Relaxed surfaces of AuGa2 (Fm-3m)

Miller indices refer to the conventional cell with roughly a = 6.1 Å. A slab's termination, or an adsorbate's site, needn't be the most stable one. Unless it was free, the lattice is the bulk crystal's, which may come from another functional.

A (100) slab (6 Au and 12 Ga atoms), relaxed in RPBE:
18
Lattice="6.2809 0 0 0 6.2809 0 0 0 23.6413" pbc="T T F"
Au 0 0 7.77
Ga 1.684 1.795 8.638
Ga 4.597 1.795 8.638
Ga 1.684 4.486 8.638
Ga 4.597 4.486 8.638
Au 3.14 0 10.13
Au 0 3.14 10.465
Ga 1.676 1.57 11.821
Ga 4.605 1.57 11.821
Ga 1.676 4.711 11.821
Ga 4.605 4.711 11.821
Au 0 0 13.176
Au 3.14 3.14 13.512
Ga 1.684 1.345 15.003
Ga 4.597 1.345 15.003
Ga 1.684 4.936 15.003
Ga 4.597 4.936 15.003
Au 0 3.14 15.872

A (100) slab with H added as an adsorbate (6 Au, 12 Ga and 1 H atoms), relaxed in RPBE with the first 11 atoms held:
19
Lattice="6.2809 0 0 0 6.2809 0 0 0 23.6413" pbc="T T F"
Au 0 0 6.52
Ga 1.684 1.795 7.388
Ga 4.597 1.795 7.388
Ga 1.684 4.486 7.388
Ga 4.597 4.486 7.388
Au 3.14 0 8.88
Au 0 3.14 9.215
Ga 1.676 1.57 10.571
Ga 4.605 1.57 10.571
Ga 1.676 4.711 10.571
Ga 4.605 4.711 10.571
Au 6.251 0.054 12.004
Au 3.164 3.107 12.232
Ga 1.647 1.332 13.724
Ga 1.568 4.801 13.703
Ga 4.538 4.836 13.699
Ga 4.372 1.197 13.754
Au 6.228 3.098 14.695
H 5.033 1.846 15.268

A (100) slab with H added as an adsorbate (6 Au, 12 Ga and 1 H atoms), relaxed in RPBE with the first 11 atoms held:
19
Lattice="6.2809 0 0 0 6.2809 0 0 0 23.6413" pbc="T T F"
Au 0 0 6.52
Ga 1.684 1.795 7.388
Ga 4.597 1.795 7.388
Ga 1.684 4.486 7.388
Ga 4.597 4.486 7.388
Au 3.14 0 8.88
Au 0 3.14 9.215
Ga 1.676 1.57 10.571
Ga 4.605 1.57 10.571
Ga 1.676 4.711 10.571
Ga 4.605 4.711 10.571
Au 6.266 6.28 11.915
Au 3.179 3.14 12.297
Ga 1.496 1.488 13.628
Ga 1.495 4.786 13.629
Ga 4.583 1.331 13.764
Ga 4.589 4.941 13.756
H 1.978 6.274 14.529
Au 6.139 3.135 14.781

A (100) slab with H added as an adsorbate (6 Au, 12 Ga and 1 H atoms), relaxed in RPBE with the first 11 atoms held:
19
Lattice="6.2809 0 0 0 6.2809 0 0 0 23.6413" pbc="T T F"
Au 0 0 6.52
Ga 1.684 1.795 7.388
Ga 4.597 1.795 7.388
Ga 1.684 4.486 7.388
Ga 4.597 4.486 7.388
Au 3.14 0 8.88
Au 0 3.14 9.215
Ga 1.676 1.57 10.571
Ga 4.605 1.57 10.571
Ga 1.676 4.711 10.571
Ga 4.605 4.711 10.571
Au 0 0 11.956
Au 3.14 3.14 12.262
Ga 1.607 1.432 13.76
Ga 4.674 1.432 13.76
Ga 1.607 4.848 13.76
Ga 4.674 4.848 13.76
Au 0 3.14 15.017
H 0 3.14 16.657
